Relaxed surfaces of P2Al3Sb (P-4m2)

Miller indices refer to the conventional cell with roughly a = 4.0 Å, c = 17.1 Å. A slab's termination, or an adsorbate's site, needn't be the most stable one. Unless it was free, the lattice is the bulk crystal's, which may come from another functional.

A (100) slab (18 Al, 12 P and 6 Sb atoms), relaxed in r2SCAN+rVV10 with the first 12 atoms held:
36
Lattice="4.0257 0 0 0 17.0839 0 0 0 24.3443" pbc="T T F"
P 0 0 11.166
Al 2.013 1.319 11.166
P 0 5.924 11.166
Al 2.013 7.235 11.166
P 0 11.16 11.166
Al 2.013 12.476 11.166
Sb 2.013 2.964 13.179
Al 0 4.608 13.179
P 2.013 8.542 13.179
Al 0 9.849 13.179
Sb 2.013 14.12 13.179
Al 0 15.765 13.179
P 0 16.917 7.05
P 0 5.846 7.088
P 0 10.963 7.055
Al 2.013 0.944 7.473
Al 2.013 12.081 7.476
Al 2.013 6.886 7.663
Sb 2.013 2.983 9.074
Al 0 4.641 9.123
Al 0 9.878 9.145
Sb 2.013 14.127 9.07
Al 0 15.788 9.124
P 2.013 8.599 9.239
P 0 5.91 15.149
P 0 11.271 15.131
P 0 0.045 15.155
Al 2.013 7.227 15.2
Al 2.013 1.392 15.354
Al 2.013 12.591 15.357
Al 0 4.096 16.647
Al 0 9.493 16.64
Al 0 15.298 16.635
P 2.013 8.441 17.218
Sb 2.013 2.803 17.633
Sb 2.013 14.008 17.63

A (116) slab (36 Al, 24 P and 12 Sb atoms), relaxed in r2SCAN+rVV10:
72
Lattice="5.6932 0 0 0 24.1573 0 0 0 24.8226" pbc="T T F"
Sb 2.999 10.072 6.797
Sb 2.962 18.407 6.843
P 2.861 14.005 7.138
P 2.898 5.718 7.246
P 2.871 1.889 7.5
P 2.836 22.255 7.524
Al 1.948 16.098 7.623
Al 1.96 7.81 7.69
Al 1.62 12.111 7.72
Al 1.584 20.347 7.935
Al 1.743 3.843 8.002
Al 1.706 0.003 8.157
Al 4.216 13.994 9.072
Al 4.238 5.764 9.189
Al 4.098 10.153 9.247
Sb 5.576 16.241 9.199
Sb 5.615 7.999 9.304
P 5.589 12.042 9.325
Al 4.068 18.408 9.296
Al 4.172 1.88 9.468
P 5.598 3.815 9.454
P 5.556 20.266 9.532
Al 4.138 22.193 9.492
P 5.573 24.112 9.625
P 2.769 10.046 11.304
Al 1.353 11.992 11.258
Sb 2.778 14.193 11.266
P 2.74 18.275 11.332
P 2.764 1.831 11.444
Al 1.353 3.775 11.388
Sb 2.793 5.971 11.386
Al 1.294 16.354 11.428
Al 1.312 8.131 11.544
Al 1.315 20.206 11.456
P 2.743 22.135 11.461
Al 1.319 24.064 11.561
Al 4.159 9.994 13.278
Al 4.166 18.218 13.262
Al 4.141 1.771 13.394
Sb 5.639 12.154 13.436
Al 4.2 14.35 13.434
P 5.611 16.295 13.378
P 5.59 20.147 13.362
Al 4.162 22.076 13.367
P 5.615 8.079 13.518
P 5.586 24.008 13.49
Sb 5.625 3.932 13.556
Al 4.2 6.133 13.565
P 2.726 18.171 15.198
Al 1.291 20.089 15.331
P 2.71 22.017 15.291
P 2.752 14.31 15.369
Al 1.325 16.246 15.354
P 2.742 6.083 15.498
Sb 2.768 10.127 15.519
Al 1.221 23.875 15.527
Sb 2.729 1.884 15.623
Al 1.251 7.972 15.576
Al 1.391 12.361 15.634
Al 1.37 4.131 15.75
Al 4.553 18.122 16.665
Al 4.59 14.282 16.821
Al 4.431 21.935 16.888
Al 4.467 6.014 17.102
Al 4.807 10.315 17.133
Al 4.794 2.027 17.199
P 0.024 16.236 17.322
P 5.682 20.027 17.298
P 0.051 12.407 17.577
P 0.015 4.12 17.685
Sb 0.152 8.053 18.025
Sb 0.115 23.876 17.979

A (201) slab (36 Al, 24 P and 12 Sb atoms), relaxed in r2SCAN+rVV10 with the first 26 atoms held:
72
Lattice="4.0257 0 0 0 34.4041 0 0 0 26.1199" pbc="T T F"
Al 0 15.421 10.984
P 0 33.933 11.138
Al 2.013 0.839 11.292
Sb 2.013 19.674 11.485
Al 0 21.308 11.677
P 0 5.412 11.831
Al 2.013 6.714 11.985
P 2.013 25.214 12.138
Al 0 26.512 12.291
P 0 10.612 12.444
Al 2.013 11.919 12.598
Sb 2.013 30.754 12.79
Al 0 32.388 12.983
P 0 16.495 13.137
Al 2.013 17.805 13.291
Sb 2.013 2.237 13.484
Al 0 3.87 13.676
P 0 22.379 13.83
Al 2.013 23.681 13.984
P 2.013 7.777 14.137
Al 0 9.075 14.29
P 0 27.578 14.443
Al 2.013 28.885 14.597
Sb 2.013 13.317 14.789
Al 0 14.95 14.982
P 0 33.462 15.136
P 0 34.207 7.066
Sb 2.013 19.913 7.162
Al 2.013 0.848 7.611
P 0 5.815 7.781
P 2.013 25.59 8.118
Al 0 21.123 8.249
P 0 10.903 8.334
Sb 2.013 31.031 8.355
Al 2.013 6.78 8.471
Al 0 26.549 8.821
Al 2.013 11.962 8.899
Al 0 32.82 8.981
P 0 16.86 9.173
Al 2.013 18.104 9.224
Sb 2.013 2.726 9.406
Al 0 4.367 9.651
P 0 22.832 9.883
Al 2.013 24.132 9.97
P 2.013 8.299 10.238
Al 0 9.581 10.276
P 0 28.129 10.544
Al 2.013 29.443 10.456
Sb 2.013 13.787 10.739
Al 2.013 0.399 15.468
Sb 2.013 19.236 15.557
Al 0 20.922 15.726
P 0 4.914 15.792
Al 0 31.232 15.798
Al 2.013 6.215 15.977
P 2.013 24.794 16.058
Al 0 26.038 16.266
P 0 10.233 16.404
Al 2.013 11.502 16.739
Al 0 2.913 17.041
Al 2.013 17.168 17.055
Sb 2.013 30.304 17.111
P 0 15.949 17.221
Al 2.013 22.93 17.441
Al 0 8.28 17.686
Sb 2.013 1.535 17.896
P 0 21.827 17.906
P 2.013 7.181 18.137
Al 2.013 27.912 18.116
Al 0 13.893 18.394
P 0 26.811 18.497
Sb 2.013 12.54 19.237

A (201) slab (36 Al, 24 P and 12 Sb atoms), relaxed in r2SCAN+rVV10 with the first 26 atoms held:
72
Lattice="4.0257 0 0 0 34.4041 0 0 0 26.1199" pbc="T T F"
Al 0 15.421 10.984
P 0 33.933 11.138
Al 2.013 0.839 11.292
Sb 2.013 19.674 11.485
Al 0 21.308 11.677
P 0 5.412 11.831
Al 2.013 6.714 11.985
P 2.013 25.214 12.138
Al 0 26.512 12.291
P 0 10.612 12.444
Al 2.013 11.919 12.598
Sb 2.013 30.754 12.79
Al 0 32.388 12.983
P 0 16.495 13.137
Al 2.013 17.805 13.291
Sb 2.013 2.237 13.484
Al 0 3.87 13.676
P 0 22.379 13.83
Al 2.013 23.681 13.984
P 2.013 7.777 14.137
Al 0 9.075 14.29
P 0 27.578 14.443
Al 2.013 28.885 14.597
Sb 2.013 13.317 14.789
Al 0 14.95 14.982
P 0 33.462 15.136
P 0 34.19 7.083
Sb 2.013 19.916 7.157
Al 2.013 0.814 7.615
P 0 5.81 7.779
P 2.013 25.603 8.118
Al 0 21.131 8.25
P 0 10.901 8.331
Sb 2.013 31.068 8.383
Al 2.013 6.77 8.471
Al 0 26.574 8.822
Al 2.013 11.96 8.896
Al 0 32.75 8.98
P 0 16.862 9.173
Al 2.013 18.108 9.22
Sb 2.013 2.718 9.401
Al 0 4.355 9.648
P 0 22.836 9.885
Al 2.013 24.141 9.961
P 2.013 8.296 10.236
Al 0 9.577 10.273
Al 2.013 29.458 10.43
P 0 28.136 10.558
Sb 2.013 13.786 10.739
Al 2.013 0.417 15.476
Sb 2.013 19.234 15.558
Al 0 20.922 15.727
P 0 4.921 15.793
Al 2.013 6.223 15.981
Al 0 31.324 15.953
P 2.013 24.795 16.06
Al 0 26.039 16.267
P 0 10.235 16.403
Al 2.013 11.504 16.744
Al 0 2.929 17.047
Al 2.013 17.167 17.058
Sb 2.013 30.24 17.114
P 0 15.947 17.222
Al 2.013 22.928 17.442
Al 0 8.286 17.69
Sb 2.013 1.544 17.906
P 0 21.826 17.91
P 2.013 7.186 18.145
Al 2.013 27.871 18.178
Al 0 13.886 18.389
P 0 26.773 18.523
Sb 2.013 12.538 19.245

A (101) slab (18 Al, 12 P and 6 Sb atoms), relaxed in r2SCAN+rVV10 with the first 12 atoms held:
36
Lattice="4.0257 0 0 0 17.5518 0 0 0 25.0583" pbc="T T F"
P 0 3.92 11.138
Sb 2.013 12.359 11.058
Al 2.013 5.195 11.438
Al 0 13.96 11.436
P 0 9.016 12.339
Sb 2.013 0.576 12.418
Al 2.013 10.296 12.64
Al 0 2.177 12.795
P 2.013 6.006 13.697
P 0 14.782 13.697
Al 0 7.278 13.997
Al 2.013 16.065 14
Sb 2.013 13.192 6.77
P 0 4.76 7.206
Al 2.013 5.63 8.002
Al 0 14.253 8.035
Sb 2.013 1.415 8.084
P 0 9.906 8.371
Al 2.013 11.129 8.576
Al 0 3.052 8.847
P 2.013 6.988 9.908
P 0 15.739 9.866
Al 2.013 17.08 9.891
Al 0 8.289 10.009
P 0 3.002 14.994
Sb 2.013 11.496 15.018
Al 2.013 4.245 15.33
Al 0 0.703 15.378
Al 0 13.106 15.393
P 0 8.097 16.326
Al 2.013 9.307 16.306
Sb 2.013 17.269 16.658
Al 0 5.946 17.286
Al 2.013 14.794 17.398
P 2.013 4.857 17.633
P 0 13.65 17.685
